Relaxed structures: Pm-3m ThTe(100) on Pnma CoB(110)

3 cells of ThTe(100) on 2 of CoB(110), with [010] along [001]; the film is strained by +2.9% and +0.7% in the plane and −1.2% along its normal. The learned potential PET-MAD placed the film on the substrate, for up to three pairs of terminations. DFT then relaxed up to 6 Å on each side of the interface, with the rest of the substrate held and the rest of the film rigid, and the same atoms of each slab alone.

The interface (32 B, 32 Co, 9 Te and 9 Th atoms), relaxed in r2SCAN+rVV10:
82
Lattice="3.88 0 0 0 11.8854 0 0 0 34.56" pbc="T T F"
B 1.393 0.105 6.748
B 1.393 6.048 6.748
Co 3.394 5.48 7.073
Co 3.394 11.423 7.073
Co 0.522 1.758 7.497
Co 0.522 7.701 7.497
B 2.452 1.217 7.593
B 2.452 7.16 7.593
B 0.485 3.754 7.802
B 0.485 9.697 7.802
Co 2.427 3.146 8.249
Co 2.427 9.088 8.249
Co 1.441 5.446 8.662
Co 1.441 11.389 8.662
B 3.383 4.819 8.949
B 3.383 10.762 8.949
B 1.478 1.551 9.188
B 1.478 7.494 9.188
Co 3.379 0.894 9.588
Co 3.379 6.837 9.588
Co 0.482 3.268 9.907
Co 0.482 9.21 9.907
B 2.423 2.632 10.274
B 2.423 8.575 10.274
B 0.468 5.27 10.475
B 0.468 11.213 10.475
Co 2.421 4.632 10.866
Co 2.421 10.575 10.866
Co 1.454 1.05 11.215
Co 1.454 6.993 11.215
B 3.393 0.391 11.598
B 3.393 6.333 11.598
B 1.453 3.077 11.767
B 1.453 9.02 11.767
Co 3.382 8.402 12.13
Co 3.386 2.438 12.165
Co 0.486 4.763 12.543
Co 0.489 10.73 12.547
B 2.426 4.126 12.912
B 2.423 10.099 12.915
B 0.487 6.831 13.03
B 0.487 0.892 13.095
Co 2.429 6.189 13.428
Co 2.432 0.255 13.495
Co 1.447 8.531 13.808
Co 1.455 2.572 13.89
B 3.393 7.883 14.147
B 3.404 1.942 14.268
B 1.477 4.612 14.37
B 1.445 10.563 14.408
Co 3.404 3.953 14.8
Co 3.389 9.933 14.775
Co 0.478 6.279 15.066
Co 0.468 0.379 15.195
B 2.406 5.676 15.556
B 2.361 11.632 15.564
B 0.488 8.268 15.652
B 0.463 2.339 15.87
Co 2.413 7.628 15.982
Co 2.41 1.69 16.248
Co 1.495 4.122 16.416
Co 1.495 9.896 16.42
B 3.354 9.189 16.705
B 3.4 3.56 16.802
Th 0.209 6.417 17.756
Th 3.744 11.447 17.879
Th 1.556 2.788 18.688
Te 3.577 8.868 20.37
Te 3.498 4.824 20.561
Te 3.528 1.039 20.716
Th 1.599 6.932 22.229
Th 1.603 10.802 22.236
Th 1.592 2.949 22.476
Te 3.535 0.954 24.258
Te 3.535 4.915 24.258
Te 3.535 8.877 24.258
Th 1.593 2.928 26.288
Th 1.593 6.89 26.288
Th 1.593 10.852 26.288
Te 3.533 0.952 27.972
Te 3.533 4.914 27.972
Te 3.533 8.876 27.972

The slab of Pnma CoB(110) alone (32 B and 32 Co atoms), relaxed in r2SCAN+rVV10:
64
Lattice="3.88 0 0 0 11.8854 0 0 0 23.04" pbc="T T F"
B 1.393 0.105 6.582
B 1.393 6.048 6.582
Co 3.394 5.48 6.907
Co 3.394 11.423 6.907
Co 0.522 1.758 7.331
Co 0.522 7.701 7.331
B 2.452 1.217 7.427
B 2.452 7.16 7.427
B 0.485 3.754 7.636
B 0.485 9.697 7.636
Co 2.427 3.146 8.083
Co 2.427 9.088 8.083
Co 1.441 5.446 8.497
Co 1.441 11.389 8.497
B 3.383 4.819 8.784
B 3.383 10.762 8.784
B 1.478 1.551 9.022
B 1.478 7.494 9.022
Co 3.379 0.894 9.422
Co 3.379 6.837 9.422
Co 0.482 3.268 9.741
Co 0.482 9.21 9.741
B 2.423 2.632 10.109
B 2.423 8.575 10.109
B 0.468 5.27 10.309
B 0.468 11.213 10.309
Co 2.421 4.632 10.701
Co 2.421 10.575 10.701
Co 1.454 1.05 11.049
Co 1.454 6.993 11.049
B 3.393 0.391 11.432
B 3.393 6.333 11.432
B 1.453 3.077 11.602
B 1.453 9.02 11.602
Co 3.385 2.438 11.983
Co 3.385 8.38 11.983
Co 0.49 4.783 12.376
Co 0.49 10.726 12.376
B 2.416 4.152 12.741
B 2.416 10.094 12.741
B 0.484 0.867 12.916
B 0.484 6.81 12.916
Co 2.423 0.232 13.309
Co 2.423 6.175 13.309
Co 1.425 2.603 13.647
Co 1.425 8.546 13.647
B 3.407 1.948 14.022
B 3.407 7.891 14.022
B 1.436 4.614 14.274
B 1.436 10.556 14.274
Co 3.364 3.988 14.607
Co 3.364 9.931 14.607
Co 0.474 0.362 14.958
Co 0.474 6.305 14.958
B 2.414 5.713 15.372
B 2.414 11.656 15.372
B 0.529 2.294 15.631
B 0.529 8.237 15.631
Co 2.47 1.771 15.745
Co 2.47 7.713 15.745
Co 1.464 3.986 16.196
Co 1.464 9.929 16.196
B 3.359 3.39 16.496
B 3.359 9.333 16.496

The strained slab of Pm-3m ThTe(100) alone (9 Te and 9 Th atoms), relaxed in r2SCAN+rVV10:
18
Lattice="3.88 0 0 0 11.8854 0 0 0 22.4" pbc="T T F"
Th 1.688 2.89 6.491
Th 1.688 6.853 6.491
Th 1.688 10.815 6.491
Te 3.628 0.91 8.247
Te 3.628 4.872 8.247
Te 3.628 8.834 8.247
Th 1.687 2.891 10.159
Th 1.687 6.853 10.159
Th 1.687 10.815 10.159
Te 3.626 0.91 12.06
Te 3.626 4.872 12.06
Te 3.626 8.834 12.06
Th 1.683 2.885 14.09
Th 1.683 6.847 14.09
Th 1.683 10.808 14.09
Te 3.624 0.909 15.775
Te 3.624 4.871 15.775
Te 3.624 8.832 15.775

The interface (32 B, 32 Co, 9 Te and 9 Th atoms), relaxed in r2SCAN+rVV10:
82
Lattice="3.88 0 0 0 11.8854 0 0 0 34.56" pbc="T T F"
Co 1.478 4.021 6.921
Co 1.478 9.964 6.921
B 3.425 3.427 7.089
B 3.425 9.37 7.089
B 1.421 0.005 7.27
B 1.421 5.948 7.27
Co 3.393 5.376 7.689
Co 3.393 11.319 7.689
Co 0.497 1.722 7.962
Co 0.497 7.665 7.962
B 2.421 1.132 8.191
B 2.421 7.074 8.191
B 0.502 3.726 8.563
B 0.502 9.668 8.563
Co 2.454 3.071 8.913
Co 2.454 9.014 8.913
Co 1.458 5.479 9.316
Co 1.458 11.422 9.316
B 3.406 4.836 9.653
B 3.406 10.778 9.653
B 1.452 1.536 9.798
B 1.452 7.479 9.798
Co 3.386 0.907 10.2
Co 3.386 6.85 10.2
Co 0.484 3.249 10.576
Co 0.484 9.192 10.576
B 2.412 2.594 10.953
B 2.412 8.536 10.953
B 0.481 5.282 11.134
B 0.481 11.225 11.134
Co 2.434 4.636 11.496
Co 2.434 10.579 11.496
Co 1.446 1.025 11.877
Co 1.446 6.968 11.877
B 3.384 0.406 12.247
B 3.394 6.336 12.243
B 1.451 3.091 12.445
B 1.441 9.038 12.403
Co 3.378 2.471 12.823
Co 3.377 8.393 12.783
Co 0.502 4.779 13.218
Co 0.478 10.73 13.205
B 2.44 4.149 13.606
B 2.417 10.095 13.556
B 0.483 0.91 13.696
B 0.494 6.818 13.705
Co 2.414 0.242 14.103
Co 2.451 6.199 14.109
Co 1.452 8.537 14.442
Co 1.442 2.626 14.553
B 3.402 7.894 14.812
B 3.393 1.953 14.869
B 1.504 4.628 15.13
B 1.422 10.477 15.103
Co 3.352 9.882 15.471
Co 3.446 3.955 15.568
Co 0.44 0.254 15.685
Co 0.52 6.29 15.816
B 2.502 5.768 16.113
B 2.388 11.499 16.137
B 0.544 8.357 16.21
B 0.362 2.243 16.465
Co 2.333 1.516 16.611
Co 2.405 7.693 16.622
Th 1.975 3.847 17.916
Th 0.323 0.203 18.331
Th 0.203 7.583 18.613
Te 2.216 9.803 20.299
Te 2.222 1.798 20.52
Te 2.184 5.811 20.568
Th 0.271 3.798 22.267
Th 0.276 11.724 22.311
Th 0.265 7.797 22.372
Te 2.214 1.835 24.208
Te 2.214 5.797 24.208
Te 2.214 9.759 24.208
Th 0.271 3.81 26.238
Th 0.271 7.772 26.238
Th 0.271 11.734 26.238
Te 2.211 1.834 27.922
Te 2.211 5.796 27.922
Te 2.211 9.758 27.922

The slab of Pnma CoB(110) alone (32 B and 32 Co atoms), relaxed in r2SCAN+rVV10:
64
Lattice="3.88 0 0 0 11.8854 0 0 0 23.04" pbc="T T F"
Co 1.478 4.021 6.753
Co 1.478 9.964 6.753
B 3.425 3.427 6.921
B 3.425 9.37 6.921
B 1.421 0.005 7.102
B 1.421 5.948 7.102
Co 3.393 5.376 7.521
Co 3.393 11.319 7.521
Co 0.497 1.722 7.793
Co 0.497 7.665 7.793
B 2.421 1.132 8.023
B 2.421 7.074 8.023
B 0.502 3.726 8.395
B 0.502 9.668 8.395
Co 2.454 3.071 8.745
Co 2.454 9.014 8.745
Co 1.458 5.479 9.148
Co 1.458 11.422 9.148
B 3.406 4.836 9.485
B 3.406 10.778 9.485
B 1.452 1.536 9.63
B 1.452 7.479 9.63
Co 3.386 0.907 10.032
Co 3.386 6.85 10.032
Co 0.484 3.249 10.408
Co 0.484 9.192 10.408
B 2.412 2.594 10.784
B 2.412 8.536 10.784
B 0.481 5.282 10.966
B 0.481 11.225 10.966
Co 2.434 4.636 11.328
Co 2.434 10.579 11.328
Co 1.446 1.025 11.709
Co 1.446 6.968 11.709
B 3.391 0.4 12.074
B 3.391 6.342 12.074
B 1.45 3.088 12.262
B 1.45 9.03 12.262
Co 3.382 2.445 12.639
Co 3.382 8.387 12.639
Co 0.497 4.782 13.037
Co 0.497 10.725 13.037
B 2.43 4.142 13.426
B 2.43 10.085 13.426
B 0.477 0.865 13.554
B 0.477 6.807 13.554
Co 2.427 0.215 13.908
Co 2.427 6.158 13.908
Co 1.415 2.61 14.318
Co 1.415 8.552 14.318
B 3.349 1.975 14.663
B 3.349 7.918 14.663
B 1.459 4.568 15.036
B 1.459 10.511 15.036
Co 3.371 3.993 15.277
Co 3.371 9.936 15.277
Co 0.472 0.334 15.529
Co 0.472 6.277 15.529
B 2.442 5.716 15.951
B 2.442 11.659 15.951
B 0.445 2.279 16.13
B 0.445 8.222 16.13
Co 2.385 1.696 16.336
Co 2.385 7.639 16.336
